Relaxed structures: F-43m ZnSe(110) on Fm-3m CrN(100)

3 cells of ZnSe(110) on 4 of CrN(100), with [001] along [01-1]; the film is strained by +2.1% and −0.3% in the plane and −0.8% along its normal. The learned potential PET-MAD placed the film on the substrate, for up to three pairs of terminations. DFT then relaxed up to 6 Å on each side of the interface, with the rest of the substrate held and the rest of the film rigid, and the same atoms of each slab alone.

The strained slab of F-43m ZnSe(110) alone (30 Se and 30 Zn atoms), relaxed in r2SCAN+rVV10:
60
Lattice="0 5.7655 0 -11.9412 0 0 0 0 32" pbc="T T F"
Se -11.383 0.026 6.957
Se -7.403 0.026 6.958
Se -3.422 0.026 6.957
Zn -9.395 1.164 7.587
Zn -5.413 1.163 7.587
Zn -1.433 1.164 7.586
Zn -11.379 4.47 8.999
Zn -7.398 4.47 9
Zn -3.418 4.47 8.999
Se -9.391 3.028 9.09
Se -5.41 3.027 9.09
Se -1.43 3.027 9.089
Se -11.381 0.125 11.036
Se -7.4 0.125 11.037
Se -3.42 0.125 11.037
Zn -9.389 1.57 11.076
Zn -5.408 1.57 11.076
Zn -1.428 1.57 11.076
Se -9.391 3.028 13.03
Se -5.411 3.028 13.03
Se -1.43 3.028 13.03
Zn -11.381 4.463 13.03
Zn -7.401 4.463 13.03
Zn -3.42 4.463 13.03
Se -11.381 0.145 15.01
Se -7.401 0.145 15.01
Se -3.42 0.145 15.01
Zn -9.391 1.581 15.011
Zn -5.411 1.581 15.011
Zn -1.43 1.581 15.011
Se -9.391 3.028 16.991
Se -5.411 3.028 16.991
Se -1.43 3.028 16.991
Zn -11.381 4.463 16.991
Zn -7.401 4.463 16.991
Zn -3.42 4.463 16.991
Se -11.381 0.145 18.972
Se -7.401 0.145 18.972
Se -3.42 0.145 18.972
Zn -9.391 1.581 18.972
Zn -5.411 1.581 18.972
Zn -1.43 1.581 18.972
Zn -11.38 4.454 20.925
Zn -7.399 4.454 20.925
Zn -3.419 4.454 20.925
Se -9.39 3.01 20.965
Se -5.41 3.01 20.965
Se -1.43 3.01 20.965
Se -11.382 0.147 22.911
Se -7.401 0.147 22.911
Se -3.421 0.147 22.911
Zn -9.39 1.589 23.003
Zn -5.409 1.589 23.003
Zn -1.429 1.589 23.003
Zn -11.385 4.049 24.412
Zn -7.404 4.049 24.412
Zn -3.424 4.049 24.412
Se -9.393 2.915 25.043
Se -5.413 2.915 25.043
Se -1.432 2.915 25.043
